Relaxed surfaces of Cd4Sn4In8AsP15 (Cm)

Miller indices refer to the conventional cell with roughly a = 14.4 Å, b = 16.7 Å, c = 8.3 Å, beta = 125.5°. A slab's termination, or an adsorbate's site, needn't be the most stable one. Unless it was free, the lattice is the bulk crystal's, which may come from another functional.

A (010) slab (2 As, 8 Cd, 16 In, 30 P and 8 Sn atoms), relaxed in r2SCAN+rVV10 with the first 32 atoms held:
64
Lattice="8.3574 0 0 -0.0076 11.6825 0 0 0 29.0371" pbc="T T F"
In 2.089 2.9 11.395
In 6.277 2.917 11.398
P 0.012 4.378 11.426
P 4.176 4.367 11.355
In 2.084 8.764 11.395
In 6.259 8.808 11.357
P 0.002 10.246 11.359
P 4.159 10.252 11.419
Cd 0 0 13.488
Sn 4.18 0.004 13.488
P 2.121 1.447 13.488
P 6.24 1.451 13.488
Sn 0.015 5.821 13.488
Cd 4.098 5.774 13.488
P 2.049 7.299 13.488
As 6.246 7.293 13.488
P 0.012 4.378 15.549
In 2.089 2.9 15.58
In 6.277 2.917 15.578
P 4.176 4.367 15.62
In 2.084 8.764 15.58
In 6.259 8.808 15.619
P 0.002 10.246 15.616
P 4.159 10.252 15.556
Sn 0.005 0.005 17.677
Cd 4.18 0.007 17.682
P 2.061 1.451 17.671
P 6.302 1.452 17.67
Cd -0.003 5.849 17.653
Sn 4.18 5.846 17.657
P 2.12 7.293 17.665
P 6.236 7.292 17.664
P 4.173 10.379 6.841
P 8.353 4.552 6.851
P 4.179 4.544 7.134
P -0.003 10.371 7.128
In 6.167 9.147 7.64
In 1.991 3.324 7.653
In 6.363 3.317 7.657
In 2.183 9.149 7.655
Cd -0.002 5.733 9.176
Cd 4.172 11.582 9.153
Sn 0.006 0.009 9.273
P 2.095 1.419 9.307
P 6.268 1.416 9.319
Sn 4.178 5.848 9.289
P 2.084 7.256 9.326
P 6.27 7.261 9.312
P 4.177 4.381 19.7
P -0.003 10.206 19.705
In 2.1 2.899 19.804
In 6.249 2.893 19.809
P 8.351 4.355 19.778
In 2.077 8.73 19.811
In 6.281 8.72 19.812
P 4.182 10.186 19.794
Sn 4.197 0.395 21.406
Cd 8.333 0.372 21.43
Cd 4.178 6.241 21.423
Sn -0.002 6.25 21.381
P 6.215 1.624 22.039
P 2.028 7.458 22.041
P 6.327 7.458 22.047
As 2.131 1.667 22.164

A (010) slab (2 As, 8 Cd, 16 In, 30 P and 8 Sn atoms), relaxed in r2SCAN+rVV10:
64
Lattice="8.3574 0 0 -0.0076 11.6825 0 0 0 31.1287" pbc="T T F"
P 2.047 1.603 6.973
P 6.312 1.603 7.01
Sn 0.008 0.51 7.642
Cd 4.173 0.469 7.645
P 4.171 4.545 8.87
In 2.147 3.081 9.144
P 0.008 4.504 9.117
In 6.209 3.098 9.171
P 0.008 10.135 9.151
P 4.161 10.22 9.331
In 2.072 8.908 9.837
In 6.277 8.943 9.802
Cd 4.085 5.417 11.19
P 2.1 1.446 11.254
P 6.259 1.443 11.264
Sn 0.021 5.65 11.3
Sn 4.177 0.05 11.445
Cd -0.005 11.661 11.408
P 2.097 7.1 11.517
As 6.197 7.073 11.516
In 2.073 2.794 13.418
In 6.295 2.812 13.416
P 0.013 4.292 13.434
P 4.177 4.254 13.493
P 0.006 10.158 13.507
P 4.16 10.188 13.45
In 2.095 8.676 13.559
In 6.253 8.724 13.582
P 6.31 1.348 15.517
P 2.057 1.354 15.525
Sn 4.183 5.738 15.53
Cd -0.002 5.758 15.523
P 2.128 7.19 15.611
P 6.232 7.195 15.604
Sn 0.001 11.58 15.599
Cd 4.173 11.599 15.606
In 2.078 2.883 17.547
In 6.278 2.835 17.57
P 4.188 4.316 17.621
P -0.005 10.095 17.636
P 8.343 4.347 17.678
In 6.247 8.636 17.711
In 2.112 8.653 17.713
P 4.188 10.133 17.695
As 2.022 1.232 19.613
P 6.279 1.259 19.612
Cd 4.177 5.82 19.721
Sn 8.352 5.891 19.684
Sn 4.196 11.491 19.829
P 2.076 7.285 19.865
P 6.275 7.287 19.875
Cd 8.26 11.259 19.939
In 2.102 3.102 21.327
In 6.254 3.067 21.292
P 8.343 4.379 21.798
P 4.19 4.294 21.978
In 2.026 8.94 21.957
In 6.322 8.922 21.985
P 4.183 10.345 22.011
P 8.346 10.386 22.259
Cd 8.348 6.31 23.484
Sn 4.183 6.351 23.487
P 2.13 7.444 24.118
P 6.222 7.444 24.156

A (10-1) slab (3 As, 12 Cd, 24 In, 45 P and 12 Sn atoms), relaxed in r2SCAN+rVV10 with the first 32 atoms held:
96
Lattice="11.6825 0 0 0 16.719 0 0 0 24.8809" pbc="T T F"
P 4.392 0 11.377
As 10.232 0 11.387
In 2.926 2.09 11.414
In 8.717 2.131 11.4
P 4.391 4.183 11.439
P 10.233 4.176 11.376
In 2.92 6.267 11.404
In 8.783 6.267 11.406
P 4.385 8.359 11.369
P 10.237 8.359 11.436
In 2.92 10.452 11.404
In 8.783 10.452 11.406
P 4.391 12.536 11.439
P 10.233 12.543 11.376
In 2.926 14.629 11.414
In 8.717 14.588 11.4
Cd 5.911 8.359 13.416
Sn 0.023 0 13.512
Cd 5.844 0 13.493
P 1.466 2.062 13.508
P 7.28 2.128 13.502
Sn 5.839 4.19 13.498
Cd 11.678 4.165 13.494
P 7.318 6.227 13.493
P 1.433 6.291 13.48
Sn -0.001 8.359 13.495
P 1.433 10.428 13.48
P 7.318 10.492 13.493
Sn 5.839 12.529 13.498
Cd 11.678 12.554 13.494
P 7.28 14.591 13.502
P 1.466 14.657 13.508
P 10.347 0 6.804
P 4.543 4.169 6.839
P 4.543 12.55 6.839
P 10.377 8.359 6.86
As 4.566 8.359 7.011
P 4.536 0 7.143
P 10.371 4.177 7.152
P 10.371 12.542 7.152
In 3.281 6.138 7.639
In 3.281 10.581 7.639
In 9.143 1.989 7.663
In 3.32 2.187 7.662
In 9.15 6.368 7.674
In 9.15 10.351 7.674
In 3.32 14.532 7.662
In 9.143 14.73 7.663
Cd 11.62 0 9.066
Cd 5.713 4.193 9.169
Cd 11.573 8.359 9.176
Cd 5.713 12.526 9.169
Sn 5.846 0 9.292
P 1.429 2.089 9.329
P 7.236 2.106 9.314
Sn 0.007 4.174 9.296
P 1.413 6.27 9.33
P 7.259 6.262 9.344
Sn 5.853 8.359 9.29
P 1.413 10.449 9.33
P 7.259 10.457 9.344
Sn 0.007 12.545 9.296
P 1.429 14.63 9.329
P 7.236 14.613 9.314
P 10.221 0 15.542
P 4.382 4.177 15.546
P 10.218 8.359 15.533
P 4.382 12.542 15.546
P 4.354 0 15.624
In 8.733 2.072 15.637
P 10.189 4.174 15.618
In 2.848 6.212 15.64
In 8.74 6.282 15.647
As 4.356 8.359 15.599
In 8.74 10.437 15.647
In 2.848 10.507 15.64
P 10.189 12.545 15.618
In 8.733 14.647 15.637
In 2.902 2.103 15.651
In 2.902 14.616 15.651
Sn 6.256 0 17.217
Sn 0.394 4.169 17.229
Sn 0.394 12.55 17.229
Cd 0.405 0 17.263
Cd 6.256 4.19 17.262
Cd 0.397 8.359 17.261
Sn 6.299 8.359 17.272
Cd 6.256 12.529 17.262
P 7.467 2.031 17.87
P 1.623 2.148 17.878
P 1.599 6.202 17.882
P 7.506 6.316 17.896
P 7.506 10.403 17.896
P 1.599 10.517 17.882
P 1.623 14.571 17.878
P 7.467 14.688 17.87

A (121) slab (5 As, 20 Cd, 40 In, 75 P and 20 Sn atoms), relaxed in r2SCAN+rVV10 with the first 32 atoms held:
160
Lattice="20.3865 0 0 6.6884 19.2684 0 0 0 22.7767" pbc="T T F"
In 10.13 3.615 11.346
P 4.201 1.205 11.426
Cd 6.769 1.191 11.401
P 14.444 1.182 11.385
Sn 16.958 1.204 11.424
P 7.584 3.625 11.369
P 17.788 3.58 11.424
In 20.34 3.603 11.408
Cd 3.339 6.018 11.388
P 11.017 6 11.395
Sn 13.531 5.998 11.404
P 21.159 6.023 11.422
P 4.17 8.446 11.396
In 6.722 8.42 11.408
P 14.353 8.375 11.407
In 16.899 8.361 11.387
P 7.592 10.821 11.393
Sn 10.11 10.824 11.399
As 17.777 10.823 11.398
Cd 20.408 10.83 11.41
P 10.942 13.199 11.383
In 13.496 13.234 11.398
In 23.7 13.244 11.414
P 21.15 13.276 11.389
Sn 6.682 15.65 11.394
Cd 16.877 15.626 11.403
P 24.555 15.641 11.392
P 14.309 15.653 11.425
P 7.532 18.019 11.431
In 20.265 18.047 11.4
In 10.083 18.056 11.417
P 17.711 18.053 11.362
P 17.801 3.745 6.93
P 10.958 13.366 6.94
P 24.455 15.85 6.95
P 7.563 18.143 6.929
P 14.298 1.452 6.957
P 10.917 6.265 6.977
P 14.386 8.526 6.957
As 4.057 8.621 6.962
P 7.506 11.094 6.975
P 4.145 1.265 7.108
P 7.466 3.776 7.088
P 21.094 6.067 7.098
P 17.697 10.873 7.062
P 21.012 13.389 7.1
P 14.259 15.725 7.103
P 17.585 18.233 7.083
In 16.681 1.575 7.609
Cd 9.968 4.015 7.601
Cd 6.619 8.823 7.611
Cd 23.517 13.607 7.619
Cd 20.087 18.459 7.618
In 6.593 1.531 7.748
Sn 20.098 3.884 7.718
In 3.166 6.311 7.705
In 13.292 6.35 7.674
Sn 16.688 8.702 7.717
In 9.878 11.19 7.672
Sn 13.253 13.543 7.716
In 6.441 15.976 7.654
In 16.71 15.991 7.741
Sn 9.856 18.333 7.714
In 20.132 11.145 7.753
In 13.584 2.356 9.219
Cd 16.965 4.719 9.244
In 10.174 7.174 9.229
Cd 13.538 9.552 9.242
In 6.746 11.989 9.224
In 16.901 12.052 9.232
Cd 10.109 14.383 9.231
In 23.686 16.741 9.198
Cd 6.795 19.168 9.235
Sn 10.234 0.003 9.255
P 0.832 2.375 9.329
In 3.384 2.409 9.309
P 11.019 2.39 9.285
P 4.272 4.784 9.346
Sn 6.803 4.828 9.254
P 14.401 4.801 9.349
P 7.608 7.209 9.328
P 17.795 7.164 9.306
In 20.347 7.216 9.301
Sn 3.406 9.633 9.263
P 10.975 9.628 9.34
P 21.259 9.583 9.349
P 4.181 12.023 9.334
P 14.355 12.006 9.309
P 7.548 14.443 9.343
P 17.808 14.413 9.339
Sn 20.341 14.445 9.261
P 10.946 16.823 9.339
P 21.126 16.832 9.307
In 13.497 16.857 9.309
As 24.547 19.242 9.298
P 14.39 19.23 9.351
P 4.19 4.718 13.434
P 10.964 9.611 13.449
P 7.54 14.428 13.443
Sn 3.325 2.339 13.541
As 11.062 2.371 13.478
P 21.199 2.378 13.49
In 6.723 4.79 13.49
P 14.398 4.809 13.471
P 7.603 7.184 13.474
P 17.774 7.194 13.494
Sn 20.286 7.156 13.54
P 21.168 9.533 13.478
In 23.698 9.607 13.523
P 4.183 12.004 13.488
P 14.339 12.014 13.489
P 17.733 14.36 13.46
In 20.267 14.426 13.507
P 10.927 16.819 13.493
Sn 13.437 16.784 13.547
P 21.143 16.825 13.477
P 14.302 19.164 13.45
In 16.833 19.188 13.494
P 24.504 19.248 13.47
Cd 13.713 2.342 13.578
In 16.977 4.761 13.603
Cd 10.187 7.168 13.557
In 13.544 9.572 13.581
Cd 6.769 11.982 13.563
Sn 16.851 11.986 13.571
In 10.123 14.38 13.558
Cd 23.726 16.805 13.557
In 6.696 19.211 13.591
In 3.077 6.268 15.049
In 6.509 1.467 15.056
Sn 9.919 3.96 15.118
In 13.277 6.357 15.142
Sn 6.518 8.715 15.081
In 20.034 11.103 15.063
Sn 23.488 13.553 15.082
In 16.632 15.918 15.073
In 6.449 15.98 15.124
Sn 20.074 18.368 15.087
In 16.74 1.524 15.162
Cd 20.02 3.897 15.185
Cd 16.594 8.725 15.18
In 9.858 11.131 15.15
Cd 13.198 13.537 15.199
Cd 9.745 18.345 15.181
P 4.097 1.364 15.706
P 7.521 3.711 15.709
P 21.057 6.184 15.707
P 4.133 8.486 15.711
P 17.629 11.008 15.735
P 21.096 13.327 15.703
P 14.223 15.831 15.718
P 17.684 18.141 15.712
P 17.593 3.745 15.846
P 14.16 8.57 15.827
P 7.437 10.828 15.847
P 24.418 15.667 15.841
P 7.313 18.192 15.832
P 14.326 1.201 15.876
P 10.859 6.075 15.868
As 10.704 13.418 15.939

A (32-1) slab (5 As, 20 Cd, 40 In, 75 P and 20 Sn atoms), relaxed in r2SCAN+rVV10 with the first 32 atoms held:
160
Lattice="20.3962 0 0 6.6977 19.2681 0 0 0 22.8247" pbc="T T F"
Cd 13.749 9.701 11.344
Cd 0.164 0.107 11.43
Sn 10.36 0.106 11.433
P 12.877 0.089 11.434
In 3.551 2.513 11.433
P 6.103 2.55 11.44
P 16.301 2.496 11.408
Sn 6.926 4.928 11.431
P 9.442 4.932 11.432
Cd 17.119 4.925 11.428
As 2.681 7.321 11.415
In 10.321 7.332 11.43
P 12.875 7.303 11.41
In 20.462 7.322 11.44
P 16.303 9.734 11.441
Sn 3.524 9.765 11.425
P 6.041 9.763 11.421
P 9.457 12.128 11.411
In 6.914 12.158 11.418
In 17.1 12.159 11.432
P 19.654 12.182 11.443
Cd 10.294 14.551 11.443
P 12.861 14.564 11.449
Sn 20.49 14.557 11.441
P 23.007 14.575 11.399
P 6.03 16.946 11.41
In 13.682 16.977 11.415
P 16.23 17 11.437
In 23.873 16.976 11.432
P 2.731 0.093 11.47
In 13.756 2.481 11.481
P 19.686 4.894 11.455
P 2.649 7.245 6.932
P 6.103 2.429 6.978
P 9.561 4.692 6.99
P 6.131 9.494 7.004
P 19.631 12.038 6.988
P 23.088 14.315 6.988
P 16.196 16.853 6.986
P 19.67 19.051 6.99
As 9.495 19.246 7.008
P 16.488 2.333 7.106
P 19.762 4.857 7.137
P 13.004 7.182 7.112
P 16.334 9.684 7.12
P 9.575 11.98 7.129
P 12.899 14.493 7.137
P 6.125 16.778 7.124
Cd 13.993 2.009 7.551
Cd 10.508 6.934 7.648
Cd 7.073 11.743 7.648
Sn 3.798 2.236 7.723
In 7.192 4.609 7.686
In 3.753 9.405 7.695
In 13.882 9.429 7.744
In 20.721 14.217 7.704
Cd 24.022 16.556 7.654
In 17.295 19.029 7.701
In 17.31 4.597 7.777
Sn 20.762 7.043 7.75
Sn 17.331 11.864 7.753
In 10.452 14.224 7.786
Sn 13.895 16.678 7.755
In 6.985 19.032 7.758
In 10.255 3.767 9.25
Cd 3.53 6.16 9.163
In 23.854 13.403 9.228
Sn 17.093 1.295 9.297
Cd 6.919 1.387 9.267
P 2.682 3.732 9.347
As 12.886 3.668 9.294
In 20.524 3.71 9.334
Sn 13.673 6.136 9.28
P 9.45 8.542 9.346
In 17.11 8.54 9.313
In 6.882 8.592 9.253
P 19.655 8.571 9.348
Sn 10.24 10.927 9.294
Cd 20.483 11.019 9.277
P 6.022 13.36 9.337
In 13.674 13.354 9.336
Sn 6.808 15.746 9.292
Cd 17.053 15.835 9.27
In 20.425 18.202 9.262
P 22.992 18.18 9.347
P 9.483 1.303 9.375
P 19.625 1.336 9.388
P 6.082 6.139 9.37
P 16.207 6.172 9.377
P 12.774 10.983 9.356
P 23.047 10.959 9.367
P 16.225 13.387 9.356
P 9.342 15.782 9.397
P 19.616 15.755 9.388
In 10.234 18.156 9.352
P 12.788 18.207 9.351
P 9.509 1.32 13.486
In 17.18 1.331 13.522
P 19.715 1.395 13.484
P 2.695 3.721 13.529
P 12.867 3.741 13.525
P 6.086 6.131 13.5
In 13.742 6.138 13.528
P 16.275 6.215 13.477
P 9.43 8.54 13.515
P 19.655 8.554 13.524
In 10.26 10.952 13.546
As 12.861 11.005 13.463
P 23.053 10.97 13.481
P 6.017 13.389 13.488
P 16.255 13.386 13.521
In 6.899 15.783 13.528
P 9.435 15.845 13.482
P 19.64 15.764 13.498
P 12.828 18.195 13.504
P 23.003 18.201 13.509
In 6.928 1.364 13.609
Cd 10.282 3.762 13.591
Sn 20.579 3.775 13.574
Cd 6.844 8.581 13.588
Sn 17.145 8.595 13.573
In 20.472 10.989 13.607
Cd 23.824 13.418 13.566
Sn 13.744 13.456 13.577
In 17.061 15.821 13.609
Sn 10.317 18.22 13.577
Cd 20.419 18.204 13.604
In 3.515 6.147 13.673
Sn 13.955 2.202 15.123
In 17.397 4.658 15.081
Sn 10.521 7.004 15.117
In 13.987 9.418 15.147
Sn 7.078 11.852 15.107
In 10.549 14.288 15.091
Sn 24.093 16.683 15.13
In 7.147 19.113 15.085
Cd 3.887 2.202 15.216
In 7.193 4.575 15.166
Cd 20.848 7.038 15.213
In 3.748 9.407 15.154
Cd 17.404 11.838 15.21
In 20.69 14.19 15.183
Cd 14.007 16.692 15.21
In 17.312 19.039 15.163
P 16.351 2.428 15.723
P 19.805 4.752 15.737
P 12.914 7.193 15.748
P 9.466 12.073 15.742
P 12.958 14.411 15.746
P 6.093 16.892 15.728
P 9.552 19.186 15.748
P 16.402 9.541 15.76
P 13.029 0.085 15.882
P 6.319 2.364 15.86
P 9.604 4.888 15.887
P 2.876 7.205 15.888
P 6.164 9.731 15.87
P 19.836 11.969 15.86
P 16.441 16.827 15.855
As 23.166 14.5 15.995
